Relaxed structures from a DFT study of B substituting for Si at the (114)[1-10] symmetric tilt grain boundary in C11b WSi2

They can include metastable forms and reference structures, such as a clean host or a free molecule. Learned potentials proposed many of the starting structures, and made any amorphous part.

A periodic cell (BSi95W48), relaxed in r2SCAN with the first 24 atoms held:
144
Lattice="6.8128 -5.9878 0 6.8128 5.9878 0 0 0 24.0096" pbc="T T T"
Si 7.663 -3.423 0.211
Si 5.392 2.565 0.211
Si 9.934 2.565 0.211
W 2.41 -1.005 0.593
W 6.952 -1.005 0.593
W 11.494 -1.005 0.593
Si 2.732 1.498 1.086
Si 7.274 1.498 1.086
Si 11.815 1.498 1.086
Si 4.811 -1.777 1.706
Si 9.353 -1.777 1.706
Si 7.082 4.211 1.706
Si 1.899 0.114 22.129
Si 6.441 0.114 22.129
Si 10.982 0.114 22.129
Si 6.487 -2.533 22.416
Si 4.215 3.455 22.416
Si 8.757 3.455 22.416
W 6.388 -5.093 22.952
W 4.117 0.895 22.952
W 8.659 0.895 22.952
Si 4.546 -1.522 23.356
Si 9.088 -1.522 23.356
Si 6.817 4.466 23.356
W 7.195 -5.242 2.114
W 4.924 0.747 2.115
W 9.467 0.746 2.115
Si 7.097 -2.685 2.597
Si 4.827 3.303 2.599
Si 9.369 3.303 2.599
Si 2.606 -0.101 3.079
Si 7.148 -0.101 3.078
Si 11.69 -0.101 3.079
W 4.856 -3.526 3.572
W 9.398 -3.526 3.572
W 7.128 2.462 3.572
Si 4.865 -0.942 4.106
Si 9.408 -0.942 4.107
Si 7.137 5.045 4.105
Si 7.127 -4.38 4.552
Si 4.856 1.609 4.555
Si 9.398 1.609 4.555
W 2.592 -1.812 5.063
W 7.134 -1.812 5.059
W 4.864 4.177 5.064
Si 2.582 0.754 5.571
Si 7.127 0.751 5.571
Si 11.668 0.751 5.569
Si 4.855 -2.662 6.047
Si 9.397 -2.661 6.05
Si 7.126 3.324 6.049
W 0.311 -0.093 6.535
W 4.853 -0.088 6.538
W 9.398 -0.089 6.539
Si 7.119 -3.501 7.059
Si 4.849 2.484 7.069
Si 9.394 2.481 7.07
Si 2.575 -0.935 7.541
Si 7.119 -0.931 7.543
Si 11.657 -0.933 7.548
W 2.576 1.615 8.029
W 7.12 1.616 8.039
W 11.654 1.614 8.034
Si 4.835 -1.776 8.531
Si 9.376 -1.782 8.54
Si 7.104 4.209 8.53
Si 7.117 -5.232 8.977
Si 9.401 0.747 8.996
Si 4.85 0.765 8.986
W 7.088 -2.66 9.454
W 4.81 3.332 9.5
W 9.365 3.325 9.5
Si 7.132 -0.154 10.122
Si 2.573 -0.135 10.079
Si 11.653 -0.137 10.122
Si 4.875 -3.476 10.419
Si 7.121 2.52 10.417
Si 9.321 -3.45 10.459
W 4.887 -0.89 10.977
W 9.431 -0.924 11.007
W 7.158 5.097 10.954
Si 4.568 1.547 11.342
Si 6.905 -4.408 11.358
Si 9.098 1.513 11.371
Si 3.692 -2.618 12.236
Si 5.986 3.39 12.255
W 2.28 0.885 12.482
Si 8.513 -2.703 12.629
W 6.719 0.985 12.595
W 11.319 0.972 12.568
Si 6.446 -1.539 13.01
Si 1.82 -1.552 13.091
Si 10.937 -1.506 13.106
Si 6.657 -4.187 13.714
Si 4.267 1.798 13.717
Si 8.838 1.774 13.733
W 4.206 -0.76 14.103
W 6.456 5.234 14.122
W 8.742 -0.76 14.178
Si 4.312 -3.311 14.594
Si 6.55 2.675 14.613
B 8.778 -3.027 14.898
Si 1.975 0.156 15.027
Si 6.491 0.086 15.075
Si 11.05 0.106 15.082
W 6.54 -2.472 15.575
W 4.221 3.519 15.572
W 8.792 3.531 15.572
Si 6.512 -5.048 16.098
Si 4.224 0.942 16.095
Si 8.772 0.945 16.119
Si 4.242 -1.613 16.55
Si 8.784 -1.608 16.581
Si 6.503 4.375 16.553
W 8.768 -4.163 17.02
W 6.492 1.807 17.065
W 11.039 1.808 17.061
Si 6.497 -0.757 17.566
Si 11.04 -0.758 17.567
Si 1.955 -0.747 17.551
Si 6.495 -3.328 18.039
Si 4.222 2.657 18.042
Si 8.765 2.664 18.046
W 4.216 0.087 18.53
W 8.761 0.089 18.545
W 13.307 0.087 18.531
Si 4.216 -2.488 19.061
Si 8.758 -2.492 19.061
Si 6.486 3.499 19.061
Si 1.947 0.927 19.536
Si 6.488 0.923 19.546
Si 11.033 0.925 19.544
W 1.938 -1.626 20.029
W 6.481 -1.629 20.03
W 11.022 -1.628 20.031
Si 6.494 -4.222 20.52
Si 4.221 1.766 20.52
Si 8.764 1.768 20.523
Si 4.189 -0.766 20.98
Si 8.732 -0.766 20.982
Si 6.46 5.222 20.98
W 4.241 -3.345 21.5
W 8.783 -3.345 21.497
W 6.511 2.643 21.5

A slab (BSi95W48), relaxed in r2SCAN with the first 24 atoms held:
144
Lattice="6.8128 -5.9878 0 6.8128 5.9878 0 0 0 37.21" pbc="T T F"
Si 1.984 0.124 16.901
Si 6.526 0.124 16.901
Si 11.068 0.124 16.901
Si 6.538 -2.527 17.208
Si 4.267 3.461 17.208
Si 8.809 3.461 17.208
W 6.48 -5.102 17.763
W 4.209 0.886 17.763
W 8.751 0.886 17.763
Si 4.564 -1.54 18.155
Si 9.106 -1.54 18.155
Si 6.835 4.448 18.155
Si 7.688 -3.392 19.041
Si 5.416 2.596 19.041
Si 9.958 2.596 19.041
W 2.389 -0.975 19.374
W 6.931 -0.975 19.374
W 11.473 -0.975 19.374
Si 2.749 1.519 19.88
Si 7.291 1.519 19.88
Si 11.833 1.519 19.88
Si 4.812 -1.76 20.519
Si 9.355 -1.76 20.519
Si 7.083 4.228 20.519
Si 6.554 -5.511 6.497
Si 4.283 0.477 6.497
Si 8.825 0.477 6.497
W 2.011 0.802 7.522
W 6.553 0.802 7.522
W 11.095 0.802 7.522
Si 1.989 -1.669 7.927
Si 6.531 -1.67 7.927
Si 11.073 -1.669 7.927
Si 6.547 -4.018 8.268
Si 4.276 1.97 8.268
Si 8.818 1.97 8.268
W 4.268 -0.77 8.923
W 8.81 -0.77 8.923
W 6.539 5.218 8.923
Si 4.272 -3.313 9.294
Si 8.814 -3.313 9.294
Si 6.543 2.674 9.294
Si 1.999 0.069 9.887
Si 6.541 0.069 9.887
Si 11.082 0.069 9.887
W 6.542 -2.485 10.414
W 4.271 3.503 10.414
W 8.813 3.503 10.414
Si 6.541 -5.044 10.833
Si 4.27 0.944 10.833
Si 8.812 0.944 10.833
Si 4.27 -1.641 11.351
Si 8.812 -1.641 11.351
Si 6.541 4.347 11.351
W 8.813 -4.191 11.864
W 6.542 1.796 11.864
W 11.084 1.796 11.864
Si 1.999 -0.769 12.36
Si 6.541 -0.769 12.36
Si 11.083 -0.769 12.36
Si 6.542 -3.347 12.845
Si 4.271 2.641 12.845
Si 8.813 2.641 12.845
W 4.27 0.079 13.333
W 8.812 0.079 13.333
W 13.354 0.079 13.334
Si 4.269 -2.494 13.858
Si 8.811 -2.494 13.858
Si 6.54 3.494 13.858
Si 2 0.923 14.329
Si 6.542 0.923 14.329
Si 11.084 0.923 14.329
W 1.998 -1.629 14.841
W 6.54 -1.629 14.841
W 11.082 -1.629 14.841
Si 6.549 -4.224 15.323
Si 4.278 1.764 15.323
Si 8.82 1.764 15.323
Si 4.258 -0.766 15.773
Si 8.8 -0.766 15.773
Si 6.529 5.222 15.773
W 4.295 -3.345 16.299
W 8.837 -3.345 16.299
W 6.566 2.642 16.299
W 7.21 -5.219 20.926
W 4.938 0.769 20.925
W 9.48 0.768 20.925
Si 7.103 -2.66 21.405
Si 4.832 3.327 21.405
Si 9.374 3.329 21.404
Si 2.624 -0.076 21.879
Si 7.164 -0.076 21.879
Si 11.708 -0.076 21.879
W 4.873 -3.503 22.37
W 9.412 -3.501 22.374
W 7.139 2.485 22.37
Si 4.889 -0.913 22.922
Si 9.429 -0.912 22.916
Si 7.157 5.075 22.922
Si 7.145 -4.355 23.364
Si 4.877 1.633 23.364
Si 9.418 1.641 23.358
W 2.619 -1.784 23.855
W 7.161 -1.786 23.864
W 4.888 4.201 23.864
Si 2.611 0.765 24.372
Si 7.151 0.777 24.375
Si 11.697 0.776 24.375
Si 4.883 -2.643 24.849
Si 9.428 -2.644 24.834
Si 7.16 3.345 24.848
W 9.427 -0.053 25.341
W 0.351 -0.06 25.358
W 4.877 -0.06 25.358
Si 7.151 -3.506 25.861
Si 4.89 2.482 25.861
Si 9.428 2.492 25.866
Si 2.614 -0.936 26.354
Si 7.137 -0.914 26.38
Si 11.718 -0.914 26.38
W 7.167 1.643 26.802
W 11.69 1.643 26.802
W 2.615 1.665 26.867
Si 9.429 -1.705 27.213
Si 4.9 -1.79 27.338
Si 7.143 4.199 27.338
Si 7.135 -5.169 27.941
Si 4.907 0.818 27.94
Si 9.427 0.804 27.929
W 7.205 -2.644 28.28
W 4.838 3.344 28.28
W 9.429 3.379 28.273
B 9.428 -3.084 28.717
Si 2.615 -0.045 28.776
Si 7.156 0.161 29.019
Si 11.699 0.162 29.021
Si 4.889 -3.488 29.311
Si 7.162 2.499 29.311
W 9.429 -1.167 29.659
W 4.882 -1.039 29.707
W 7.16 4.949 29.708
Si 7.16 -1.437 30.704
Si 11.695 -1.439 30.704
Si 2.615 -1.234 30.755

A slab (BSi95W48), relaxed in r2SCAN with the first 24 atoms held:
144
Lattice="6.8128 -5.9878 0 6.8128 5.9878 0 0 0 37.21" pbc="T T F"
Si 1.984 0.124 16.901
Si 6.526 0.124 16.901
Si 11.068 0.124 16.901
Si 6.538 -2.527 17.208
Si 4.267 3.461 17.208
Si 8.809 3.461 17.208
W 6.48 -5.102 17.763
W 4.209 0.886 17.763
W 8.751 0.886 17.763
Si 4.564 -1.54 18.155
Si 9.106 -1.54 18.155
Si 6.835 4.448 18.155
Si 7.688 -3.392 19.041
Si 5.416 2.596 19.041
Si 9.958 2.596 19.041
W 2.389 -0.975 19.374
W 6.931 -0.975 19.374
W 11.473 -0.975 19.374
Si 2.749 1.519 19.88
Si 7.291 1.519 19.88
Si 11.833 1.519 19.88
Si 4.812 -1.76 20.519
Si 9.355 -1.76 20.519
Si 7.083 4.228 20.519
Si 6.554 -5.511 6.497
Si 4.283 0.476 6.497
Si 8.825 0.476 6.497
W 2.011 0.801 7.522
W 6.553 0.801 7.522
W 11.095 0.801 7.522
Si 1.989 -1.67 7.926
Si 6.531 -1.67 7.926
Si 11.073 -1.67 7.926
Si 6.547 -4.018 8.268
Si 4.276 1.97 8.268
Si 8.818 1.97 8.268
W 4.268 -0.77 8.922
W 8.81 -0.77 8.922
W 6.539 5.218 8.922
Si 4.272 -3.314 9.293
Si 8.814 -3.314 9.293
Si 6.543 2.674 9.293
Si 1.999 0.069 9.887
Si 6.541 0.069 9.887
Si 11.083 0.069 9.887
W 6.542 -2.485 10.414
W 4.271 3.503 10.414
W 8.813 3.503 10.414
Si 6.541 -5.044 10.833
Si 4.27 0.944 10.833
Si 8.812 0.944 10.833
Si 4.27 -1.641 11.351
Si 8.812 -1.641 11.351
Si 6.541 4.347 11.351
W 8.813 -4.191 11.864
W 6.542 1.796 11.864
W 11.084 1.796 11.864
Si 1.999 -0.769 12.36
Si 6.541 -0.769 12.36
Si 11.083 -0.769 12.36
Si 6.542 -3.347 12.845
Si 4.271 2.641 12.845
Si 8.813 2.641 12.845
W 4.27 0.079 13.333
W 8.812 0.079 13.333
W 13.354 0.079 13.333
Si 4.269 -2.494 13.857
Si 8.811 -2.494 13.857
Si 6.54 3.494 13.857
Si 2.001 0.923 14.329
Si 6.542 0.923 14.329
Si 11.084 0.923 14.329
W 1.998 -1.629 14.84
W 6.54 -1.629 14.84
W 11.082 -1.629 14.84
Si 6.549 -4.224 15.323
Si 4.278 1.764 15.323
Si 8.82 1.764 15.323
Si 4.258 -0.766 15.773
Si 8.8 -0.766 15.773
Si 6.529 5.222 15.773
W 4.295 -3.345 16.298
W 8.837 -3.345 16.298
W 6.566 2.643 16.298
W 7.21 -5.22 20.923
W 4.94 0.767 20.923
W 9.482 0.769 20.925
Si 7.104 -2.66 21.407
Si 4.833 3.327 21.407
Si 9.375 3.328 21.409
Si 2.624 -0.078 21.881
Si 7.166 -0.077 21.88
Si 11.708 -0.077 21.88
W 4.871 -3.505 22.369
W 9.413 -3.505 22.362
W 7.142 2.483 22.368
Si 4.888 -0.918 22.92
Si 9.43 -0.913 22.922
Si 7.16 5.07 22.92
Si 7.147 -4.357 23.362
Si 4.877 1.631 23.362
Si 9.418 1.638 23.369
W 2.619 -1.787 23.866
W 7.161 -1.788 23.86
W 4.891 4.2 23.86
Si 2.612 0.771 24.371
Si 7.154 0.771 24.376
Si 11.695 0.771 24.376
Si 9.429 -2.646 24.836
Si 4.884 -2.64 24.855
Si 7.16 3.348 24.854
W 0.343 -0.069 25.351
W 4.886 -0.069 25.352
W 9.427 -0.064 25.353
Si 7.153 -3.504 25.853
Si 4.89 2.485 25.853
Si 9.428 2.488 25.875
Si 2.614 -0.906 26.403
Si 7.148 -0.921 26.387
Si 11.707 -0.921 26.387
W 7.161 1.643 26.803
W 11.697 1.643 26.802
W 2.616 1.666 26.796
Si 4.873 -1.791 27.347
Si 9.429 -1.793 27.276
Si 7.171 4.197 27.347
Si 7.16 -5.199 27.889
Si 4.881 0.788 27.89
Si 9.427 0.817 27.959
W 7.201 -2.658 28.284
W 4.843 3.329 28.284
W 9.428 3.341 28.321
B 9.427 -3.299 28.905
Si 7.166 0.103 28.952
Si 11.692 0.103 28.953
Si 2.614 0.634 29.177
Si 4.931 -3.508 29.287
Si 7.113 2.48 29.287
W 9.431 -1.198 29.659
W 4.881 -1.009 29.686
W 7.168 4.981 29.684
Si 2.618 -1.21 30.634
Si 7.141 -1.452 30.682
Si 11.721 -1.454 30.681

A slab (BSi95W48), relaxed in r2SCAN with the first 24 atoms held:
144
Lattice="6.8128 -5.9878 0 6.8128 5.9878 0 0 0 37.21" pbc="T T F"
Si 1.984 0.124 16.901
Si 6.526 0.124 16.901
Si 11.068 0.124 16.901
Si 6.538 -2.527 17.208
Si 4.267 3.461 17.208
Si 8.809 3.461 17.208
W 6.48 -5.102 17.763
W 4.209 0.886 17.763
W 8.751 0.886 17.763
Si 4.564 -1.54 18.155
Si 9.106 -1.54 18.155
Si 6.835 4.448 18.155
Si 7.688 -3.392 19.041
Si 5.416 2.596 19.041
Si 9.958 2.596 19.041
W 2.389 -0.975 19.374
W 6.931 -0.975 19.374
W 11.473 -0.975 19.374
Si 2.749 1.519 19.88
Si 7.291 1.519 19.88
Si 11.833 1.519 19.88
Si 4.812 -1.76 20.519
Si 9.355 -1.76 20.519
Si 7.083 4.228 20.519
Si 6.553 -5.511 6.497
Si 4.282 0.477 6.497
Si 8.824 0.477 6.497
W 2.01 0.802 7.522
W 6.552 0.802 7.522
W 11.094 0.802 7.522
Si 1.988 -1.669 7.926
Si 6.53 -1.669 7.926
Si 11.072 -1.669 7.926
Si 6.546 -4.018 8.268
Si 4.275 1.97 8.268
Si 8.817 1.97 8.268
W 4.268 -0.77 8.922
W 8.81 -0.77 8.922
W 6.539 5.218 8.922
Si 4.271 -3.313 9.293
Si 8.813 -3.313 9.294
Si 6.542 2.674 9.293
Si 1.998 0.069 9.887
Si 6.54 0.069 9.887
Si 11.082 0.069 9.887
W 6.542 -2.484 10.414
W 4.271 3.503 10.414
W 8.813 3.503 10.414
Si 6.541 -5.044 10.833
Si 4.27 0.944 10.833
Si 8.812 0.944 10.833
Si 4.27 -1.64 11.351
Si 8.812 -1.64 11.351
Si 6.541 4.347 11.351
W 8.812 -4.191 11.864
W 6.542 1.797 11.864
W 11.083 1.797 11.864
Si 1.999 -0.769 12.36
Si 6.541 -0.769 12.36
Si 11.083 -0.769 12.36
Si 6.541 -3.347 12.845
Si 4.27 2.641 12.845
Si 8.812 2.641 12.845
W 4.269 0.079 13.333
W 8.812 0.079 13.333
W 13.353 0.079 13.333
Si 4.269 -2.494 13.857
Si 8.811 -2.494 13.857
Si 6.54 3.494 13.857
Si 2 0.923 14.329
Si 6.542 0.923 14.329
Si 11.084 0.923 14.329
W 1.998 -1.629 14.84
W 6.54 -1.629 14.84
W 11.082 -1.629 14.84
Si 6.549 -4.224 15.323
Si 4.278 1.764 15.323
Si 8.82 1.764 15.323
Si 4.258 -0.766 15.773
Si 8.8 -0.766 15.773
Si 6.529 5.222 15.773
W 4.295 -3.345 16.298
W 8.837 -3.345 16.298
W 6.566 2.643 16.298
W 7.211 -5.219 20.923
W 4.94 0.768 20.922
W 9.482 0.768 20.922
Si 7.104 -2.66 21.407
Si 4.834 3.327 21.408
Si 9.375 3.328 21.408
Si 2.625 -0.077 21.88
Si 7.166 -0.078 21.881
Si 11.708 -0.077 21.879
W 4.872 -3.504 22.367
W 9.414 -3.505 22.367
W 7.143 2.483 22.367
Si 4.887 -0.914 22.921
Si 9.432 -0.914 22.922
Si 7.16 5.074 22.922
Si 7.148 -4.354 23.365
Si 4.878 1.633 23.364
Si 9.417 1.633 23.363
W 2.62 -1.788 23.857
W 7.162 -1.789 23.861
W 4.891 4.201 23.857
Si 2.611 0.77 24.374
Si 7.155 0.775 24.378
Si 11.697 0.77 24.373
Si 4.885 -2.641 24.847
Si 9.431 -2.64 24.847
Si 7.158 3.349 24.848
W 0.344 -0.067 25.351
W 4.888 -0.069 25.351
W 9.427 -0.068 25.352
Si 7.157 -3.506 25.857
Si 4.889 2.488 25.858
Si 9.427 2.488 25.858
Si 2.619 -0.913 26.379
Si 7.157 -0.911 26.382
Si 11.696 -0.912 26.38
W 2.622 1.648 26.801
W 7.158 1.647 26.802
W 11.696 1.648 26.801
Si 4.886 -1.795 27.317
Si 9.432 -1.795 27.317
Si 7.159 4.211 27.328
Si 7.158 -5.168 27.942
Si 4.909 0.816 27.93
Si 9.406 0.816 27.93
W 7.158 -2.643 28.32
W 4.895 3.369 28.275
W 9.422 3.368 28.276
Si 2.629 0.071 28.92
Si 11.686 0.068 28.918
Si 7.158 0.271 29.058
Si 4.779 -3.56 29.278
Si 9.542 -3.559 29.28
Si 7.162 2.528 29.311
W 5.025 -1.104 29.675
W 9.292 -1.104 29.675
W 7.158 4.961 29.7
B 7.158 -1.358 30.152
Si 2.669 -1.418 30.691
Si 11.647 -1.419 30.691
